Relaxed structures: P-3m1 Ta2C(01-11) on F-43m AlSb(110)

6 cells of Ta2C(01-11) on 4 of AlSb(110), with [10-1-1] along [1-1-2]; the film is strained by +3.7% and −0.9% in the plane and −0.9% along its normal. The learned potential PET-MAD placed the film on the substrate, for up to three pairs of terminations. DFT then relaxed up to 6 Å on each side of the interface, with the rest of the substrate held and the rest of the film rigid, and the same atoms of each slab alone.

The interface (44 Al, 30 C, 44 Sb and 60 Ta atoms), relaxed in r2SCAN+rVV10:
178
Lattice="4.3594 6.1652 0 -13.0783 6.1652 0 0 0 48" pbc="T T F"
Sb -2.184 1.735 7.17
Sb -10.903 7.9 7.17
Sb -6.543 7.9 7.17
Sb -2.184 7.9 7.17
Al -0.007 0.486 7.98
Al -8.726 6.652 7.98
Al -4.366 6.652 7.98
Al -0.007 6.652 7.98
Al -2.177 3.056 9.498
Al -10.896 9.221 9.498
Al -6.537 9.221 9.498
Al -2.177 9.221 9.498
Sb -8.717 4.606 9.636
Sb -4.357 4.606 9.636
Sb 0.002 4.606 9.636
Sb -8.717 10.772 9.636
Al -0.001 0.02 11.796
Sb -2.178 1.571 11.751
Al -8.72 6.186 11.796
Al -4.36 6.186 11.796
Al -0.001 6.186 11.796
Sb -10.897 7.736 11.751
Sb -6.538 7.736 11.751
Sb -2.178 7.736 11.751
Al -6.539 3.083 13.953
Al -2.18 3.083 13.953
Al 2.18 3.083 13.953
Sb -8.719 4.624 13.953
Sb -4.359 4.624 13.953
Sb 0 4.624 13.953
Al -6.539 9.248 13.953
Sb -8.719 10.789 13.953
Al 0 0 16.133
Sb -2.18 1.541 16.133
Al -8.719 6.165 16.133
Al -4.359 6.165 16.133
Al 0 6.165 16.133
Sb -10.899 7.706 16.133
Sb -6.539 7.707 16.133
Sb -2.18 7.707 16.133
Al -6.539 3.083 18.312
Al -2.18 3.083 18.312
Al 2.18 3.083 18.312
Sb -8.719 4.624 18.312
Sb -4.359 4.624 18.312
Sb 0 4.624 18.312
Al -6.539 9.248 18.312
Sb -8.719 10.789 18.312
Al 0 0 20.492
Sb -2.18 1.541 20.492
Al -8.719 6.165 20.492
Al -4.359 6.165 20.492
Al 0 6.165 20.492
Sb -10.899 7.706 20.492
Sb -6.539 7.707 20.492
Sb -2.18 7.707 20.492
Al -6.539 3.083 22.672
Al -2.18 3.083 22.672
Al 2.18 3.083 22.672
Sb -8.719 4.624 22.672
Sb -4.359 4.624 22.672
Sb 0 4.624 22.672
Al -6.539 9.248 22.672
Sb -8.719 10.789 22.672
Al -0.041 6.277 24.731
Sb -2.183 1.524 24.786
Al -4.27 6.221 24.819
Sb -6.516 7.636 24.786
Al -8.692 6.091 24.908
Al 4.321 6.117 24.891
Sb -10.895 7.615 24.868
Sb -2.16 7.851 24.901
Sb -0.161 4.593 26.73
Al -6.601 9.177 26.917
Al -2.321 3.015 26.979
Al 1.94 3.046 26.984
Al -6.372 3.284 27.065
Sb -4.25 4.866 27.087
Sb -8.833 10.653 27.065
Sb -8.736 4.559 27.151
Sb 2.135 7.047 28.637
Sb 0.584 1.851 29.107
Sb -6.841 7.817 29.182
Sb -1.295 8.033 29.218
Al -0.451 5.054 29.295
Al -7.563 11.228 29.323
Al -3.073 5.664 29.413
Al -9.254 5.93 29.413
Ta 0.532 6.813 31.204
Ta -4.673 3.658 31.304
Ta 1.165 3.715 31.283
Ta -5.375 6.741 31.287
Ta -11.153 6.771 31.304
Ta -6.113 9.836 31.261
C -2.84 2.554 31.426
C -9.313 5.541 31.415
C -3.61 5.561 31.359
C 2.277 5.554 31.412
C -10.107 8.713 31.42
C -4.306 8.662 31.428
Ta -1.035 1.311 31.548
Ta -7.537 4.345 31.636
Ta -1.772 4.386 31.604
Ta -8.335 7.516 31.608
Ta -2.545 7.473 31.655
Ta -9.043 10.568 31.665
Ta -3.034 2.44 33.614
Ta -9.566 5.533 33.604
Ta -3.751 5.523 33.612
Ta 2.043 5.56 33.624
Ta -10.309 8.619 33.637
Ta -4.501 8.607 33.635
C -1.178 1.29 33.728
C -7.723 4.356 33.748
C -1.913 4.361 33.763
C -8.448 7.443 33.754
C -2.639 7.446 33.778
C -9.184 10.539 33.771
Ta -5.853 3.18 33.927
Ta -0.059 3.187 33.92
Ta -12.403 6.287 33.917
Ta -6.588 6.279 33.929
Ta -0.769 6.279 33.911
Ta -7.31 9.352 33.919
Ta -1.394 1.24 35.928
Ta -7.933 4.323 35.928
Ta -2.121 4.323 35.928
Ta -8.66 7.405 35.928
Ta -2.847 7.405 35.928
Ta -9.387 10.488 35.928
C -6.091 3.144 36.1
C -0.279 3.144 36.1
C -12.63 6.227 36.1
C -6.818 6.227 36.1
C -1.005 6.227 36.1
C -7.544 9.31 36.1
Ta -4.974 5.051 36.271
Ta 0.839 5.051 36.271
Ta -11.513 8.133 36.271
Ta -5.701 8.133 36.271
Ta 0.112 8.133 36.271
Ta -6.427 11.216 36.271
Ta -6.302 3.117 38.282
Ta -0.49 3.117 38.282
Ta -12.841 6.199 38.282
Ta -7.029 6.199 38.282
Ta -1.216 6.2 38.282
Ta -7.755 9.282 38.282
C 1.356 1.929 38.45
C -5.183 5.012 38.45
C 0.63 5.012 38.45
C -5.91 8.094 38.45
C -0.097 8.094 38.45
C -6.636 11.177 38.45
Ta -3.344 3.826 38.547
Ta 2.468 3.826 38.547
Ta -9.883 6.908 38.547
Ta -4.071 6.908 38.547
Ta 1.742 6.908 38.547
Ta -4.797 9.991 38.547
Ta 1.267 1.9 40.557
Ta -5.272 4.982 40.557
Ta 0.54 4.982 40.557
Ta -5.999 8.065 40.557
Ta -0.186 8.065 40.557
Ta -6.725 11.148 40.557
Ta -1.7 2.564 40.796
Ta -8.24 5.647 40.796
Ta -2.427 5.647 40.796
Ta 3.386 5.647 40.796
Ta -8.966 8.729 40.796
Ta -3.154 8.729 40.796
C -3.469 3.773 40.855
C 2.343 3.773 40.855
C -10.009 6.856 40.855
C -4.196 6.856 40.855
C 1.617 6.856 40.855
C -4.923 9.938 40.855

The strained slab of P-3m1 Ta2C(01-11) alone (30 C and 60 Ta atoms), relaxed in r2SCAN+rVV10:
90
Lattice="4.3594 6.1652 0 -13.0783 6.1652 0 0 0 23.04" pbc="T T F"
C -2.812 2.539 6.721
C -9.351 5.622 6.721
C -3.538 5.622 6.721
C 2.275 5.622 6.721
C -10.077 8.704 6.721
C -4.265 8.704 6.721
Ta -4.615 3.728 6.808
Ta 1.198 3.728 6.808
Ta -11.154 6.81 6.808
Ta -5.341 6.81 6.808
Ta 0.472 6.81 6.808
Ta -6.068 9.893 6.808
Ta -1.019 1.338 7.05
Ta -7.558 4.42 7.05
Ta -1.745 4.42 7.05
Ta -8.284 7.503 7.05
Ta -2.472 7.503 7.05
Ta -9.011 10.586 7.05
Ta -2.995 2.47 9.036
Ta -9.534 5.552 9.036
Ta -3.722 5.553 9.036
Ta 2.091 5.553 9.036
Ta -10.261 8.635 9.036
Ta -4.448 8.635 9.036
C -1.149 1.306 9.182
C -7.688 4.389 9.182
C -1.876 4.389 9.182
C -8.415 7.471 9.182
C -2.602 7.471 9.182
C -9.142 10.554 9.182
Ta -5.828 3.219 9.356
Ta -0.015 3.218 9.356
Ta -12.367 6.301 9.356
Ta -6.555 6.301 9.356
Ta -0.742 6.301 9.356
Ta -7.281 9.384 9.356
Ta -1.368 1.265 11.35
Ta -7.907 4.348 11.35
Ta -2.095 4.348 11.35
Ta -8.634 7.431 11.35
Ta -2.821 7.431 11.35
Ta -9.361 10.513 11.35
C -6.065 3.17 11.521
C -0.253 3.17 11.521
C -12.604 6.252 11.521
C -6.792 6.252 11.521
C -0.979 6.252 11.521
C -7.518 9.335 11.521
Ta -4.221 1.993 11.692
Ta -10.76 5.076 11.692
Ta -4.948 5.076 11.692
Ta 0.865 5.076 11.692
Ta -11.487 8.158 11.692
Ta -5.674 8.158 11.692
Ta -6.276 3.142 13.703
Ta -0.464 3.142 13.703
Ta -12.815 6.225 13.703
Ta -7.003 6.225 13.703
Ta -1.19 6.225 13.703
Ta -7.729 9.307 13.703
C 1.382 1.954 13.871
C -5.157 5.037 13.871
C 0.656 5.037 13.871
C -5.883 8.119 13.871
C -0.071 8.119 13.871
C -6.61 11.202 13.871
Ta -3.318 3.851 13.968
Ta 2.494 3.851 13.968
Ta -9.857 6.933 13.968
Ta -4.045 6.933 13.968
Ta 1.768 6.933 13.968
Ta -4.771 10.016 13.968
Ta 1.293 1.925 15.978
Ta -5.246 5.008 15.978
Ta 0.566 5.008 15.978
Ta -5.973 8.09 15.978
Ta -0.16 8.09 15.978
Ta -6.699 11.173 15.978
Ta -1.674 2.589 16.217
Ta -8.213 5.672 16.217
Ta -2.401 5.672 16.217
Ta 3.412 5.672 16.217
Ta -8.94 8.754 16.217
Ta -3.127 8.754 16.217
C -3.443 3.798 16.277
C 2.369 3.798 16.277
C -9.982 6.881 16.277
C -4.17 6.881 16.277
C 1.643 6.881 16.277
C -4.896 9.963 16.277
